Relaxed structures from a DFT study of W on Ga's site in InGaZnO4 (P2/m)

They can include metastable forms and reference structures, such as a clean host or a free molecule. Learned potentials proposed many of the starting structures, and made any amorphous part.

A periodic cell (Ga23In24O96WZn24, charge +1, net moment 2 μB), relaxed in DD-r2SCAN (24.7% exact exchange):
168
Lattice="-9.4467 3.2725 -8.5453 -1.9887 -9.8174 8.5453 -7.7065 6.545 8.5453" pbc="T T T"
O -11.39 4.901 -5.395
O -8.558 3.269 -5.269
In -10.441 0.011 -4.261
In -7.583 1.638 -4.265
In -10.443 3.274 -4.264
O -6.611 0.004 -3.27
O -12.33 3.273 -3.267
O -9.491 -1.619 -3.137
O -9.5 1.643 -3.148
Zn -12.375 0.008 -1.298
Zn -6.649 0.001 -1.299
Zn -12.372 3.274 -1.296
Zn -6.654 3.27 -1.302
Zn -12.373 6.542 -1.304
Ga -9.497 -1.629 -1.209
Ga -9.499 1.644 -1.222
Ga -3.79 1.635 -1.211
Ga -9.496 4.915 -1.235
Ga -15.214 8.174 -1.204
O -10.399 -3.27 -1.025
O -10.406 0.008 -1.016
O -4.685 -0.006 -1.024
O -10.4 3.285 -1.024
O -7.663 -1.638 -0.913
O -13.402 1.641 -0.912
O -7.668 1.636 -0.919
O -13.39 4.911 -0.917
O -9.485 -4.914 0.916
O -9.483 -1.634 0.922
O -3.768 -1.637 0.926
O -9.484 1.645 0.921
O -3.77 1.633 0.92
O -15.199 4.92 0.928
O -9.486 4.912 0.936
O -15.201 8.183 0.923
O -12.471 -3.274 1.024
O -6.746 -3.276 1.03
O -12.477 0.004 1.031
O -6.746 -0.004 1.029
O -1.031 0.005 1.023
O -6.745 3.249 1.035
O -12.471 3.275 1.026
O -12.472 6.545 1.033
Ga -7.654 -4.906 1.223
Ga -13.371 -1.637 1.214
Ga -7.647 -1.64 1.209
Ga -1.94 -1.62 1.234
Ga -13.373 1.64 1.219
Ga -7.655 1.619 1.225
Ga -13.37 4.909 1.232
Zn -10.503 -6.547 1.307
Zn -10.502 -3.274 1.279
Zn -4.787 -3.265 1.305
Zn -10.506 0.007 1.276
Zn -4.784 -0.003 1.305
Zn -10.509 3.268 1.303
Zn -16.216 6.553 1.314
O -13.381 -1.637 3.143
O -7.646 -1.639 3.14
O -7.652 -4.911 3.152
O -10.544 -3.282 3.25
O -1.939 -1.63 3.161
O -10.545 0.009 3.249
O -13.381 1.648 3.151
O -7.656 1.632 3.156
O -13.37 4.911 3.159
O -7.653 4.904 3.175
O -13.371 8.183 3.161
O -4.818 -3.274 3.279
O -4.821 -0.001 3.278
O -16.269 3.274 3.292
O -10.545 3.28 3.275
O -4.825 3.269 3.287
O -16.261 6.546 3.283
O -10.531 6.557 3.289
In -12.436 -3.282 4.232
In -9.567 -1.637 4.203
In -12.436 0.009 4.23
In -6.716 -6.544 4.281
In -9.574 -4.912 4.254
In -3.855 -4.904 4.29
In -6.71 -3.273 4.259
In -15.285 -1.642 4.282
In -3.854 -1.635 4.278
In -6.711 -0.004 4.26
In -15.287 1.637 4.287
In -9.574 1.637 4.254
In -3.855 1.633 4.282
In -12.43 3.274 4.279
In -6.712 3.261 4.287
In -15.284 4.914 4.282
In -9.573 4.905 4.29
In -12.431 6.546 4.281
O -8.611 -3.261 5.243
O -8.612 -0.015 5.244
O -8.607 -6.535 5.272
O -2.886 -6.534 5.295
O -14.304 -3.276 5.272
O -2.883 -3.266 5.279
O -11.486 -1.637 5.333
O -14.304 -0.004 5.27
O -14.316 3.274 5.276
O -8.605 3.258 5.277
O -5.781 -8.18 5.403
O -11.484 -4.894 5.388
O -5.779 -4.902 5.395
O -5.782 -1.638 5.393
O -17.189 1.637 5.417
O -11.484 1.622 5.386
O -5.776 1.623 5.398
O -11.489 4.908 5.394
Zn -8.636 -3.297 7.183
Ga -11.522 -1.636 7.204
Zn -14.358 -0.002 7.241
Zn -8.635 0.023 7.184
Zn -14.352 3.27 7.247
Zn -8.642 3.273 7.247
Zn -2.926 -6.541 7.268
Ga -5.78 -4.911 7.322
Ga -5.784 -1.637 7.316
Ga -17.199 1.633 7.344
Ga -11.483 1.631 7.309
Ga -5.775 1.635 7.323
Ga -11.488 4.906 7.324
Zn -8.641 6.541 7.271
O -6.681 -6.544 7.52
O -12.381 -3.257 7.535
O -6.694 -3.271 7.536
O -18.105 -0.005 7.515
O -12.379 -0.014 7.533
O -6.692 -0.001 7.539
O -12.382 3.262 7.519
O -6.677 3.268 7.526
O -3.944 -8.181 7.623
O -9.655 -4.899 7.647
O -3.948 -4.9 7.63
O -15.367 -1.638 7.633
O -9.689 -1.637 7.623
O -15.363 1.633 7.635
O -9.654 1.624 7.649
O -9.659 4.902 7.63
O -5.758 -4.924 9.468
O -11.499 -1.635 9.51
O -5.767 -1.637 9.48
O -11.475 1.634 9.481
O -8.72 -3.329 9.618
O -14.46 -0.001 9.579
O -8.72 0.055 9.616
O -8.735 3.296 9.584
Ga -3.928 -8.182 9.768
Ga -9.656 -4.976 9.802
Ga -15.362 -1.636 9.779
W -9.635 -1.637 9.755
Ga -9.656 1.702 9.802
Zn -6.77 -6.557 9.861
Zn -12.529 -3.314 9.872
Zn -6.717 -3.293 9.877
Zn -12.53 0.044 9.873
Zn -6.718 0.018 9.876
O -9.642 1.639 11.719
O -6.82 -3.273 11.839
O -9.614 -1.637 11.784
O -12.521 -0.008 11.837
In -8.688 -3.291 12.891
In -11.571 -1.636 12.883
In -8.689 0.018 12.889
O -10.593 -3.283 13.84
O -7.748 -4.928 13.954

A periodic cell (Ga23In24O96WZn24, charge +3), relaxed in r2SCAN:
168
Lattice="-9.5138 3.2959 -8.5977 -2.0024 -9.8877 8.5977 -7.7605 6.5918 8.5977" pbc="T T T"
O -11.466 4.961 -5.416
O -8.614 3.306 -5.304
In -7.627 1.664 -4.299
In -10.51 3.325 -4.298
In -10.472 0.064 -4.147
O -6.67 0.003 -3.29
O -12.408 3.285 -3.289
O -9.563 -1.645 -3.167
O -9.541 1.703 -3.143
Zn -12.464 0.002 -1.277
Zn -6.691 -0.003 -1.307
Zn -12.463 3.303 -1.309
Zn -6.695 3.303 -1.303
Zn -12.458 6.595 -1.285
Ga -9.561 -1.654 -1.201
Ga -3.808 1.645 -1.223
Ga -9.56 1.669 -1.2
Ga -9.566 4.963 -1.218
Ga -15.334 8.237 -1.215
O -10.475 -3.307 -1.092
O -10.475 0.008 -1.066
O -4.705 -0.022 -1.037
O -10.488 3.314 -1.005
O -7.707 -1.657 -0.93
O -7.708 1.649 -0.913
O -13.491 1.655 -0.927
O -13.502 4.944 -0.913
O -9.563 -4.925 0.919
O -9.565 -1.661 0.896
O -3.815 -1.637 0.946
O -9.553 1.642 0.923
O -3.792 1.647 0.921
O -9.55 4.958 0.927
O -15.312 8.259 0.941
O -12.545 -3.283 1.004
O -6.806 -3.289 1.033
O -12.555 -0.012 1.011
O -6.789 -0.01 1.021
O -1.033 0.037 1.045
O -12.561 3.292 1.035
O -6.782 3.292 1.034
O -15.311 4.937 0.957
O -12.553 6.593 1.02
Ga -7.719 -4.935 1.246
Ga -13.466 -1.652 1.239
Ga -7.719 -1.638 1.221
Ga -13.457 1.638 1.211
Ga -7.693 1.645 1.192
Ga -13.45 4.943 1.221
Zn -10.572 -6.57 1.322
Zn -10.585 -3.292 1.336
Ga -1.993 -1.532 1.264
Zn -10.579 -0.007 1.266
Zn -4.834 0.034 1.313
Zn -10.578 3.304 1.256
Zn -4.902 -3.19 1.36
Zn -16.214 6.608 1.351
O -7.687 1.643 3.138
O -7.719 -4.931 3.181
O -13.471 -1.665 3.176
O -1.932 -1.679 3.172
O -7.718 -1.644 3.164
O -10.622 -0.019 3.242
O -13.474 1.641 3.156
O -10.619 3.318 3.24
O -7.708 4.939 3.175
O -13.474 4.963 3.169
O -13.464 8.236 3.176
O -10.633 -3.291 3.304
O -4.852 -3.314 3.321
O -4.847 -0.003 3.293
O -16.406 3.286 3.314
O -4.844 3.291 3.298
O -16.417 6.592 3.3
O -10.624 6.603 3.3
In -12.521 -0.018 4.235
In -9.626 1.65 4.151
In -12.522 3.311 4.223
In -6.781 -6.592 4.309
In -9.646 -4.932 4.323
In -12.519 -3.287 4.34
In -6.79 -3.282 4.317
In -15.393 -1.66 4.334
In -9.648 -1.643 4.275
In -3.886 -1.643 4.317
In -6.755 0.002 4.271
In -15.373 1.626 4.32
In -3.878 1.648 4.315
In -6.751 3.285 4.269
In -15.39 4.943 4.308
In -9.64 4.947 4.266
In -12.516 6.593 4.329
In -3.97 -4.941 4.453
O -8.67 -6.582 5.317
O -2.893 -6.574 5.308
O -14.419 -3.302 5.337
O -8.686 -3.261 5.331
O -2.893 -3.31 5.309
O -14.376 -0.01 5.333
O -8.683 0.037 5.263
O -11.538 1.649 5.329
O -14.392 3.288 5.31
O -8.681 3.263 5.261
O -5.809 -8.232 5.428
O -11.571 -4.93 5.444
O -5.828 -1.633 5.436
O -5.836 1.641 5.441
O -11.551 4.903 5.446
O -5.873 -4.935 5.455
O -11.552 -1.6 5.46
O -17.288 1.584 5.463
Zn -8.686 -0.029 7.172
Ga -11.591 1.65 7.161
Zn -8.683 3.322 7.169
Zn -2.945 -6.597 7.327
Zn -8.704 -3.289 7.306
Zn -14.456 0.002 7.305
Zn -14.454 3.287 7.291
Zn -8.7 6.59 7.298
Ga -5.835 -4.948 7.408
Ga -5.829 -1.654 7.376
Ga -11.559 -1.622 7.385
Ga -17.32 1.631 7.415
Ga -5.832 1.643 7.367
Ga -11.558 4.925 7.374
O -6.73 -6.603 7.579
O -3.976 -4.944 7.629
O -12.471 -3.262 7.582
O -6.741 -3.292 7.587
O -18.251 -0.011 7.595
O -6.775 0.001 7.64
O -6.773 3.286 7.649
O -3.961 -8.25 7.665
O -9.718 -4.933 7.684
O -15.487 -1.641 7.691
O -12.434 0.071 7.679
O -15.465 1.646 7.698
O -12.436 3.231 7.663
O -9.699 -1.589 7.778
O -9.777 1.647 7.798
O -9.695 4.889 7.766
O -5.792 -4.953 9.518
O -5.797 -1.676 9.53
O -11.572 -1.651 9.562
O -14.567 0.004 9.64
O -8.782 -3.324 9.652
O -8.834 0.06 9.732
O -8.838 3.238 9.725
Ga -3.956 -8.207 9.844
Ga -9.707 -4.971 9.825
Ga -15.467 -1.65 9.836
O -11.488 1.657 9.804
Zn -6.816 -6.598 9.914
Zn -12.597 -3.32 9.917
Zn -6.807 -3.321 9.935
Ga -9.749 -1.76 9.873
W -9.708 1.649 9.907
Zn -12.657 -0.091 9.956
Zn -6.695 -0.029 9.959
O -9.654 1.649 11.746
O -9.687 -1.622 11.785
O -6.849 -3.312 11.914
O -12.605 0.031 11.914
In -8.754 -3.328 12.914
In -11.645 -1.65 12.919
In -8.714 -0.068 13.066
O -10.664 -3.309 13.914
O -7.826 -4.98 14.048

A periodic cell (Ga23In24O96WZn24, charge +2, net moment 1 μB), relaxed in r2SCAN:
168
Lattice="-9.5138 3.2959 -8.5977 -2.0024 -9.8877 8.5977 -7.7605 6.5918 8.5977" pbc="T T T"
O -11.468 4.935 -5.422
O -8.625 3.293 -5.304
In -10.514 0.022 -4.285
In -7.638 1.655 -4.283
In -10.517 3.302 -4.274
O -6.659 0.007 -3.285
O -12.417 3.294 -3.267
O -9.566 1.659 -3.159
O -9.55 -1.616 -3.15
Zn -12.467 0.007 -1.3
Zn -6.695 0.005 -1.307
Zn -12.461 3.297 -1.29
Zn -6.703 3.3 -1.3
Zn -12.456 6.592 -1.298
Ga -9.564 -1.636 -1.208
Ga -3.821 1.646 -1.212
Ga -9.567 1.659 -1.222
Ga -9.559 4.956 -1.223
Ga -15.321 8.23 -1.196
O -10.478 -3.292 -1.045
O -10.488 0.011 -1.013
O -4.724 -0.005 -1.026
O -10.474 3.315 -1.02
O -7.711 -1.648 -0.916
O -13.506 1.651 -0.912
O -7.718 1.654 -0.918
O -13.484 4.949 -0.911
O -9.555 -4.953 0.91
O -9.555 -1.651 0.923
O -3.795 -1.647 0.923
O -3.795 1.641 0.925
O -9.553 1.657 0.927
O -9.569 4.938 0.95
O -15.308 4.966 0.937
O -15.314 8.25 0.922
O -12.553 -3.302 1.02
O -6.788 -3.302 1.025
O -12.563 -0.001 1.029
O -6.784 -0.005 1.032
O -1.031 0.01 1.018
O -12.557 3.296 1.023
O -6.784 3.267 1.044
O -12.549 6.598 1.037
Ga -7.705 -4.943 1.22
Ga -13.459 -1.656 1.221
Ga -7.698 -1.652 1.199
Ga -1.955 -1.618 1.246
Ga -13.46 1.648 1.226
Ga -7.707 1.622 1.227
Ga -13.457 4.949 1.236
Zn -10.58 -6.59 1.32
Zn -10.577 -3.302 1.275
Zn -4.831 -3.271 1.313
Zn -10.581 0.005 1.269
Zn -4.814 -0.003 1.313
Zn -10.594 3.279 1.313
Zn -16.331 6.612 1.323
O -7.696 -1.652 3.144
O -7.709 -4.947 3.162
O -13.472 -1.651 3.165
O -1.955 -1.635 3.183
O -7.709 1.644 3.172
O -13.474 1.659 3.171
O -13.465 4.944 3.174
O -7.701 4.941 3.199
O -13.471 8.248 3.177
O -10.625 -3.311 3.254
O -4.848 -3.293 3.295
O -10.626 0.013 3.252
O -4.848 -0.004 3.297
O -16.403 3.297 3.295
O -10.624 3.305 3.293
O -4.857 3.285 3.313
O -16.378 6.598 3.297
O -10.602 6.609 3.296
In -9.635 -1.648 4.188
In -6.772 -6.586 4.308
In -9.644 -4.947 4.269
In -3.886 -4.938 4.32
In -12.52 -3.308 4.262
In -6.756 -3.296 4.269
In -15.386 -1.662 4.314
In -3.88 -1.646 4.318
In -12.522 0.009 4.257
In -6.754 -0.008 4.27
In -15.394 1.648 4.306
In -3.879 1.64 4.323
In -9.643 1.65 4.266
In -12.518 3.298 4.317
In -6.758 3.272 4.326
In -9.643 4.941 4.319
In -15.39 4.956 4.301
In -12.524 6.594 4.301
O -8.675 -6.568 5.32
O -2.9 -6.596 5.317
O -14.393 -3.302 5.325
O -8.676 -3.274 5.26
O -2.903 -3.295 5.321
O -14.405 -0.005 5.309
O -8.677 -0.024 5.261
O -14.427 3.298 5.308
O -8.67 3.277 5.321
O -5.834 -8.234 5.437
O -11.552 -4.917 5.444
O -5.826 -4.93 5.434
O -5.839 -1.652 5.441
O -11.544 -1.648 5.374
O -17.316 1.649 5.44
O -11.555 1.624 5.436
O -5.822 1.617 5.447
O -11.568 4.95 5.426
Zn -8.688 -3.328 7.178
Ga -11.584 -1.647 7.244
Zn -8.687 0.03 7.177
Zn -2.95 -6.591 7.314
Zn -14.456 -0.006 7.29
Zn -14.452 3.294 7.29
Zn -8.706 3.293 7.3
Zn -8.704 6.59 7.316
Ga -5.826 -4.952 7.373
Ga -5.836 -1.651 7.37
Ga -17.321 1.644 7.394
Ga -11.561 1.64 7.369
Ga -5.819 1.649 7.382
Ga -11.569 4.945 7.371
O -18.239 -0.006 7.541
O -6.737 -6.592 7.576
O -12.457 -3.261 7.632
O -6.768 -3.299 7.63
O -12.457 -0.031 7.621
O -6.768 -0.002 7.638
O -12.47 3.284 7.56
O -6.735 3.29 7.585
O -3.971 -8.239 7.658
O -9.704 -4.902 7.745
O -3.977 -4.939 7.674
O -15.47 -1.65 7.688
O -9.728 -1.65 7.739
O -15.467 1.642 7.676
O -9.704 1.606 7.742
O -9.721 4.938 7.67
O -5.798 -4.972 9.531
O -5.808 -1.653 9.549
O -11.575 1.659 9.539
O -11.484 -1.641 9.62
O -14.551 -0.002 9.629
O -8.795 3.33 9.64
O -8.832 -3.314 9.748
O -8.834 0.019 9.744
Ga -3.954 -8.24 9.832
Ga -15.47 -1.643 9.837
Zn -6.813 -6.615 9.931
Ga -9.75 -5.049 9.877
Zn -12.612 -3.335 9.925
Zn -6.728 -3.327 9.94
W -9.629 -1.646 9.853
Zn -12.616 0.049 9.929
Zn -6.728 0.024 9.934
Ga -9.754 1.755 9.872
O -9.681 -1.648 11.789
O -9.706 1.647 11.789
O -6.884 -3.302 11.901
O -12.609 -0.006 11.899
In -8.735 -3.335 13.011
In -11.679 -1.646 12.971
In -8.737 0.038 13.004
O -10.661 -3.289 13.914
O -7.791 -4.98 14.052

A periodic cell (Ga23In24O96WZn24, charge +1, net moment 2 μB), relaxed in r2SCAN:
168
Lattice="-9.5138 3.2959 -8.5977 -2.0024 -9.8877 8.5977 -7.7605 6.5918 8.5977" pbc="T T T"
O -11.47 4.935 -5.429
O -8.62 3.292 -5.308
In -10.515 0.011 -4.289
In -7.636 1.65 -4.29
In -10.516 3.298 -4.286
O -6.657 0.003 -3.286
O -12.417 3.296 -3.277
O -9.556 -1.63 -3.155
O -9.566 1.654 -3.164
Zn -12.464 0.007 -1.303
Zn -6.696 0.002 -1.307
Zn -12.46 3.298 -1.298
Zn -6.703 3.297 -1.305
Zn -12.461 6.59 -1.308
Ga -9.565 -1.64 -1.215
Ga -3.818 1.646 -1.216
Ga -9.567 1.656 -1.226
Ga -9.561 4.952 -1.234
Ga -15.323 8.233 -1.206
O -10.479 -3.292 -1.029
O -10.485 0.008 -1.018
O -4.724 -0.004 -1.027
O -10.476 3.31 -1.025
O -7.713 -1.649 -0.918
O -7.718 1.65 -0.924
O -13.495 1.652 -0.917
O -13.483 4.947 -0.917
O -9.555 -4.949 0.919
O -9.553 -1.646 0.924
O -3.798 -1.647 0.928
O -3.8 1.644 0.924
O -9.553 1.656 0.923
O -9.557 4.945 0.939
O -15.311 4.954 0.932
O -15.312 8.243 0.926
O -12.555 -3.298 1.024
O -6.788 -3.299 1.03
O -12.56 0.002 1.03
O -6.787 -0.004 1.029
O -1.034 0.006 1.023
O -12.553 3.298 1.023
O -6.787 3.271 1.036
O -12.555 6.593 1.035
Ga -7.706 -4.941 1.225
Ga -13.465 -1.65 1.218
Ga -7.7 -1.651 1.211
Ga -1.954 -1.631 1.239
Ga -7.707 1.629 1.23
Ga -13.466 1.651 1.223
Ga -13.464 4.944 1.233
Zn -10.578 -6.593 1.313
Zn -10.576 -3.297 1.282
Zn -4.822 -3.283 1.311
Zn -10.579 0.006 1.278
Zn -4.817 -0.002 1.312
Zn -10.584 3.289 1.309
Zn -16.331 6.601 1.318
O -7.706 -4.947 3.167
O -13.475 -1.65 3.158
O -7.7 -1.651 3.154
O -1.954 -1.641 3.179
O -7.71 1.642 3.172
O -13.475 1.66 3.166
O -13.464 4.946 3.173
O -7.71 4.93 3.197
O -13.467 8.243 3.176
O -10.619 -3.307 3.261
O -4.851 -3.297 3.293
O -10.62 0.01 3.26
O -4.854 -0.003 3.294
O -16.384 3.297 3.299
O -10.62 3.302 3.288
O -4.859 3.29 3.303
O -16.375 6.594 3.295
O -10.601 6.607 3.294
In -9.635 -1.648 4.224
In -6.763 -6.59 4.307
In -9.641 -4.947 4.277
In -3.881 -4.94 4.315
In -12.523 -3.306 4.258
In -6.757 -3.297 4.282
In -15.39 -1.656 4.311
In -3.881 -1.647 4.309
In -12.524 0.009 4.255
In -6.758 -0.006 4.286
In -15.394 1.649 4.311
In -9.642 1.648 4.28
In -3.882 1.643 4.31
In -12.517 3.298 4.306
In -6.76 3.28 4.318
In -15.392 4.95 4.303
In -9.641 4.94 4.315
In -12.517 6.594 4.301
O -8.668 -6.579 5.313
O -2.905 -6.585 5.33
O -14.403 -3.301 5.313
O -8.672 -3.283 5.276
O -2.903 -3.292 5.318
O -14.403 -0.004 5.31
O -8.674 -0.018 5.282
O -14.419 3.299 5.312
O -8.668 3.279 5.319
O -5.821 -8.238 5.436
O -11.56 -4.927 5.429
O -5.819 -4.937 5.431
O -5.825 -1.652 5.432
O -11.566 -1.649 5.367
O -11.565 1.633 5.423
O -5.816 1.631 5.437
O -11.568 4.947 5.426
O -17.308 1.649 5.452
Zn -8.698 -3.314 7.219
Ga -11.603 -1.646 7.249
Zn -8.698 0.023 7.228
Zn -2.948 -6.588 7.313
Zn -14.46 -0.002 7.288
Zn -14.454 3.295 7.292
Zn -8.704 3.296 7.296
Zn -8.703 6.588 7.317
Ga -5.824 -4.947 7.371
Ga -5.829 -1.649 7.368
Ga -17.322 1.646 7.391
Ga -11.566 1.645 7.358
Ga -5.818 1.648 7.375
Ga -11.57 4.944 7.37
O -6.734 -6.592 7.57
O -12.474 -3.279 7.598
O -6.754 -3.296 7.596
O -18.239 -0.004 7.563
O -12.473 -0.013 7.592
O -6.747 -0.001 7.597
O -12.475 3.289 7.567
O -6.731 3.292 7.58
O -3.97 -8.239 7.671
O -9.713 -4.922 7.709
O -3.975 -4.936 7.677
O -15.473 -1.649 7.684
O -9.752 -1.65 7.678
O -15.469 1.646 7.685
O -9.719 1.635 7.704
O -9.724 4.938 7.679
O -5.803 -4.96 9.522
O -5.809 -1.651 9.534
O -11.563 1.652 9.536
O -11.562 -1.64 9.562
O -14.556 -0.001 9.632
O -8.792 3.319 9.639
O -8.783 -3.348 9.715
O -8.79 0.046 9.669
Ga -3.955 -8.24 9.825
W -9.697 -1.656 9.821
Ga -15.469 -1.646 9.835
Zn -6.816 -6.605 9.921
Ga -9.725 -5.017 9.866
Zn -12.614 -3.338 9.92
Zn -6.761 -3.317 9.937
Zn -12.616 0.05 9.927
Zn -6.769 0.015 9.927
Ga -9.728 1.715 9.858
O -9.672 -1.652 11.842
O -9.71 1.649 11.787
O -6.863 -3.299 11.906
O -12.607 -0.01 11.9
In -8.745 -3.32 12.972
In -11.652 -1.649 12.96
In -8.746 0.019 12.967
O -10.668 -3.304 13.929
O -7.8 -4.966 14.045
